Relaxed point defects in Cu2HgGeTe3S (Cm)

Each is one defect in a periodic cell, named by the atoms that it adds and removes. Nearby atoms may have rearranged, and its site needn't be the most stable one. Unless it was free, the lattice is the bulk crystal's, which may come from another functional.

One Te vacancy (Cu12Ge6Hg6S6Te17, charge -2), loosely relaxed in r2SCAN+rVV10:
47
Lattice="4.1272 8.4946 -5.7671 4.3255 8.4946 5.7556 8.4527 -8.4946 -0.0115" pbc="T T T"
S 12.485 -0.018 -4.439
S 8.218 4.076 -4.394
Ge 10.704 0.007 -3.094
Ge 6.401 4.275 -2.969
Hg 10.557 4.291 -2.913
Te 6.338 6.485 -1.654
Te 6.306 10.552 -1.582
Te 10.545 6.625 -1.507
Te 10.508 10.352 -1.507
Te 10.597 -1.985 -1.404
Te 10.534 1.984 -1.37
Te 1.952 2.07 -1.396
Te 14.747 6.212 -1.356
Te 6.299 -2.232 -1.296
Te 6.237 2.242 -1.238
Cu 4.111 -2.845 -0.172
Cu 4.02 2.585 -0.052
Cu 4.358 6.167 -0.054
Cu 8.387 6.588 -0.114
Cu 8.357 10.335 -0.076
Cu 8.487 -1.909 0.042
Cu 12.739 2.362 -0.045
Cu 12.565 6.148 -0.012
Cu 12.571 10.762 -0.006
Cu 8.308 -6.617 0.107
Cu 8.417 1.91 0.078
Cu 8.361 15.059 0.131
Te 8.72 -4.256 1.145
Te 8.664 4.302 1.107
Te 4.533 8.524 1.13
Te 8.683 12.649 1.098
S 12.556 4.239 1.214
S 8.405 8.446 1.212
Te 12.854 8.455 1.153
S 8.542 -0.016 1.274
S 4.2 4.325 1.313
Hg 3.41 0.343 1.446
Ge 6.381 -0.031 2.228
Hg 14.798 4.303 2.649
Hg 10.686 -0.055 2.726
Ge 10.773 4.266 2.694
Ge 6.646 8.533 2.698
Ge 2.386 4.195 2.752
Hg 10.539 8.542 2.779
Hg 6.441 4.238 2.902
Te 10.592 2.247 4.362
Te 6.392 6.574 4.461

One Te vacancy (Cu12Ge6Hg6S6Te17), relaxed in HSE06:
47
Lattice="4.1272 8.4946 -5.7671 4.3255 8.4946 5.7556 8.4527 -8.4946 -0.0115" pbc="T T T"
S 12.375 -0.032 -4.56
S 8.305 4.116 -4.413
Ge 10.615 0.013 -3.084
Ge 6.459 4.204 -3.126
Hg 10.661 4.316 -2.887
Hg 5.751 8.518 -2.809
Te 10.61 6.677 -1.556
Te 6.402 6.216 -1.482
Te 14.736 6.243 -1.465
Te 10.607 10.328 -1.545
Te 6.422 10.796 -1.474
Te 6.362 -2.268 -1.421
Te 10.588 -1.971 -1.439
Te 2.07 2.001 -1.382
Te 10.566 1.987 -1.41
Te 6.332 2.256 -1.404
Cu 4.184 -2.861 -0.265
Cu 4.155 2.84 -0.266
Cu 8.547 6.593 -0.064
Cu 8.548 10.331 -0.051
Cu 8.355 -6.583 0.01
Cu 8.471 -1.892 0.012
Cu 12.731 2.349 -0.021
Cu 12.598 6.128 -0.012
Cu 4.27 6.171 -0.015
Cu 12.647 10.798 -0.043
Cu 8.379 15.032 -0.023
Cu 8.423 1.908 0.05
Te 8.744 -4.256 1.075
Te 8.739 4.273 1.098
Te 4.552 8.513 1.13
Te 12.898 8.468 1.082
Te 8.716 12.694 1.056
S 8.425 -0.009 1.262
S 12.627 4.242 1.275
S 8.412 8.461 1.254
S 4.246 4.334 1.364
Ge 6.283 0.004 2.223
Hg 10.599 -0.009 2.628
Ge 2.377 4.295 2.628
Ge 10.82 4.245 2.651
Ge 6.647 8.521 2.681
Hg 10.606 8.491 2.715
Hg 6.441 12.757 2.717
Hg 6.574 4.22 2.927
Te 10.637 2.249 4.274
Te 6.449 6.583 4.399

One Te vacancy (Cu12Ge6Hg6S6Te17, charge -2), relaxed in HSE06:
47
Lattice="4.1272 8.4946 -5.7671 4.3255 8.4946 5.7556 8.4527 -8.4946 -0.0115" pbc="T T T"
S 12.447 -0.014 -4.404
S 8.222 4.106 -4.348
Ge 10.667 0.015 -3.096
Ge 6.397 4.286 -2.987
Hg 10.614 4.3 -2.895
Te 6.333 6.468 -1.678
Te 6.29 10.57 -1.603
Te 10.54 6.64 -1.503
Te 10.507 10.328 -1.519
Te 10.597 -1.97 -1.438
Te 1.962 2.047 -1.432
Te 10.533 1.982 -1.398
Te 14.748 6.21 -1.395
Te 6.319 -2.255 -1.347
Te 6.245 2.265 -1.296
Cu 4.122 -2.828 -0.172
Cu 4.033 2.558 -0.055
Cu 4.363 6.139 -0.053
Cu 8.361 6.61 -0.1
Cu 8.339 10.331 -0.085
Cu 8.502 -1.903 0.04
Cu 12.74 2.38 -0.035
Cu 12.567 6.137 -0.008
Cu 12.543 10.793 -0.008
Cu 8.32 -6.624 0.107
Cu 8.407 1.909 0.072
Cu 8.345 15.071 0.131
Te 8.746 -4.254 1.144
Te 8.67 4.302 1.125
Te 4.545 8.514 1.114
Te 12.859 8.47 1.147
Te 8.708 12.656 1.092
S 8.559 -0.011 1.304
S 12.539 4.248 1.296
S 8.38 8.465 1.289
Hg 3.376 0.289 1.446
S 4.175 4.3 1.357
Ge 6.412 -0.034 2.25
Hg 10.704 -0.039 2.727
Ge 10.747 4.254 2.703
Hg 14.84 4.306 2.655
Ge 6.602 8.522 2.699
Ge 2.366 4.194 2.754
Hg 10.577 8.536 2.782
Hg 6.45 4.208 2.907
Te 10.592 2.259 4.348
Te 6.377 6.568 4.418

One interstitial H atom (Cu12Ge6HHg6S6Te18, charge +1), loosely relaxed in r2SCAN+rVV10:
49
Lattice="4.1272 8.4946 -5.7671 4.3255 8.4946 5.7556 8.4527 -8.4946 -0.0115" pbc="T T T"
S 12.356 -0.044 -4.716
S 8.32 4.23 -4.592
H 4.906 8.466 -3.774
Ge 6.536 4.25 -3.17
Ge 10.596 0.019 -3.078
Hg 10.547 4.29 -3.124
Hg 7.079 8.514 -2.623
Te 10.541 -2.006 -1.458
Te 6.327 2.285 -1.466
Te 14.721 6.255 -1.476
Te 10.559 6.533 -1.48
Te 10.523 10.497 -1.466
Te 6.313 -2.244 -1.443
Te 2.088 2.001 -1.437
Te 10.508 2.045 -1.449
Te 6.251 6.2 -1.428
Te 6.253 10.825 -1.426
Cu 8.387 -6.565 -0.093
Cu 4.192 2.345 -0.051
Cu 8.411 6.584 -0.097
Cu 8.378 10.357 -0.063
Cu 12.62 10.83 -0.056
Cu 8.403 14.99 -0.119
Cu 4.185 -2.349 -0.025
Cu 8.42 -1.924 -0.047
Cu 8.4 1.91 -0.02
Cu 12.58 2.315 0.002
Cu 12.616 6.138 -0.022
Cu 4.139 6.154 0.043
Te 8.731 -4.261 1.033
Te 4.624 0.003 1
Te 8.733 4.26 1.03
Te 4.512 8.489 1.05
Te 12.895 8.49 1.029
Te 8.734 12.702 1.028
S 8.484 -0.02 1.16
S 4.201 4.218 1.2
S 12.633 4.227 1.189
S 8.401 8.458 1.176
Ge 6.726 0.023 2.6
Ge 2.405 4.271 2.608
Ge 10.838 4.275 2.611
Ge 6.624 8.508 2.624
Hg 10.689 0.022 2.674
Hg 6.453 4.269 2.682
Hg 10.587 8.512 2.686
Hg 6.427 12.735 2.653
Te 10.614 2.282 4.282
Te 6.437 6.523 4.307

One interstitial H atom (Cu12Ge6HHg6S6Te18, charge -1), loosely relaxed in r2SCAN+rVV10:
49
Lattice="4.1272 8.4946 -5.7671 4.3255 8.4946 5.7556 8.4527 -8.4946 -0.0115" pbc="T T T"
S 12.524 -0.019 -4.576
S 8.311 4.273 -4.515
Ge 10.731 0.008 -3.155
Hg 6.424 8.499 -3.197
Ge 6.508 4.266 -3.1
Hg 10.581 4.296 -3.09
H 12.714 8.49 -1.825
Te 10.54 -1.99 -1.482
Te 10.521 2.006 -1.474
Te 6.289 10.725 -1.451
Te 6.257 -2.246 -1.404
Te 2.102 1.983 -1.383
Te 6.272 2.272 -1.427
Te 6.253 6.271 -1.437
Te 14.734 6.256 -1.435
Te 10.47 6.456 -1.362
Te 10.462 10.575 -1.371
Cu 8.406 -1.93 -0.082
Cu 8.394 1.912 -0.071
Cu 8.393 -6.598 -0.031
Cu 12.621 2.304 -0.049
Cu 4.142 6.097 -0.003
Cu 12.585 6.082 0.007
Cu 8.329 6.567 0.021
Cu 8.343 10.369 0.034
Cu 12.597 10.903 -0.019
Cu 8.405 15.075 -0.047
Cu 4.187 -2.253 0.117
Cu 4.202 2.214 0.093
Te 8.732 -4.251 1.049
Te 4.542 8.458 1.045
Te 12.936 8.488 1.032
S 8.471 -0.018 1.09
Te 8.686 4.222 1.079
Te 8.708 12.742 1.07
Te 4.683 -0.011 1.238
S 4.144 4.19 1.211
S 12.627 4.17 1.222
S 8.396 8.461 1.243
Hg 10.69 0.023 2.588
Ge 10.826 4.262 2.649
Ge 2.378 4.249 2.678
Hg 6.367 4.292 2.694
Ge 6.614 8.499 2.678
Hg 10.68 8.502 2.714
Hg 6.401 12.698 2.698
Ge 7.27 0.018 3.07
Te 10.621 2.268 4.322
Te 6.444 6.52 4.362

One interstitial H atom (Cu12Ge6HHg6S6Te18, atomic moments summing to 0.7 μB), loosely relaxed in r2SCAN+rVV10:
49
Lattice="4.1272 8.4946 -5.7671 4.3255 8.4946 5.7556 8.4527 -8.4946 -0.0115" pbc="T T T"
S 12.474 -0.042 -4.852
S 8.327 4.218 -4.611
H 4.93 8.474 -3.826
Ge 6.536 4.239 -3.178
Ge 10.672 0.023 -3.113
Hg 10.503 4.242 -3.08
Hg 7.065 8.516 -2.618
Te 2.112 2.017 -1.474
Te 6.343 2.272 -1.456
Te 14.727 6.26 -1.472
Te 10.546 6.521 -1.491
Te 10.508 10.506 -1.475
Te 6.325 -2.239 -1.439
Te 10.55 -2.02 -1.395
Te 10.495 2.058 -1.379
Te 6.25 6.196 -1.428
Te 6.235 10.825 -1.421
Cu 8.423 -6.531 -0.127
Cu 4.197 2.331 -0.063
Cu 8.405 6.583 -0.091
Cu 8.366 10.356 -0.069
Cu 12.615 10.818 -0.072
Cu 8.432 14.949 -0.144
Cu 4.199 -2.355 -0.024
Cu 8.42 -1.943 -0.022
Cu 8.389 1.921 0.032
Cu 12.575 2.339 0.035
Cu 12.613 6.155 -0.032
Cu 4.155 6.144 0.065
Te 4.607 -0.001 1
Te 4.509 8.492 1.048
Te 12.847 8.495 1.026
Te 8.72 12.69 1.027
Te 8.689 -4.274 1.068
Te 8.706 4.279 1.06
S 8.469 -0.03 1.169
S 4.202 4.195 1.195
S 12.637 4.26 1.202
S 8.399 8.46 1.171
Ge 6.708 0.02 2.609
Ge 2.391 4.271 2.605
Ge 10.828 4.28 2.611
Ge 6.622 8.508 2.615
Hg 10.675 0.024 2.674
Hg 6.411 4.277 2.684
Hg 10.586 8.513 2.678
Hg 6.425 12.796 2.678
Te 10.621 2.28 4.281
Te 6.465 6.518 4.291

One Cu vacancy (Cu11Ge6Hg6S6Te18), relaxed in r2SCAN+rVV10:
47
Lattice="4.1272 8.4946 -5.7671 4.3255 8.4946 5.7556 12.5798 0 -5.7787" pbc="T T T"
S 16.575 8.479 -10.324
Ge 14.865 8.439 -8.872
Te 10.469 6.267 -7.179
Te 14.675 6.473 -7.17
Te 14.699 10.463 -7.2
Cu 8.34 6.154 -5.751
Cu 12.559 10.386 -5.78
Cu 16.797 10.847 -5.762
Cu 16.792 14.639 -5.766
Cu 12.563 6.57 -5.701
Te 12.887 4.189 -4.765
Te 8.577 8.509 -4.657
Te 12.819 12.745 -4.695
S 8.304 4.238 -4.533
S 12.521 8.501 -4.516
S 16.728 12.748 -4.517
Hg 10.618 4.206 -3.122
Ge 6.513 4.251 -3.102
Hg 6.147 8.53 -3.12
Ge 10.714 8.489 -3.109
Hg 10.497 12.737 -3.076
Ge 14.919 12.743 -3.099
Hg 14.753 8.599 -3.001
Te 6.31 2.262 -1.405
Te 6.341 6.272 -1.443
Te 14.795 6.265 -1.432
Te 10.576 6.467 -1.45
Te 10.607 10.482 -1.418
Te 6.348 10.765 -1.429
Te 14.956 10.829 -1.368
Te 10.564 14.985 -1.423
Te 1.954 1.933 -1.328
Cu 12.757 10.857 -0.071
Cu 4.125 2.347 -0.049
Cu 4.22 6.146 -0.001
Cu 8.445 6.597 -0.027
Cu 8.455 10.385 -0.019
Cu 8.433 15.062 0.029
Te 4.492 8.488 1.109
Te 12.937 8.504 1.081
Te 8.7 12.72 1.102
S 4.154 4.239 1.231
S 8.393 8.489 1.222
Ge 2.343 4.282 2.649
Ge 6.614 8.526 2.687
Hg 10.621 8.509 2.684
Hg 6.42 12.645 2.781
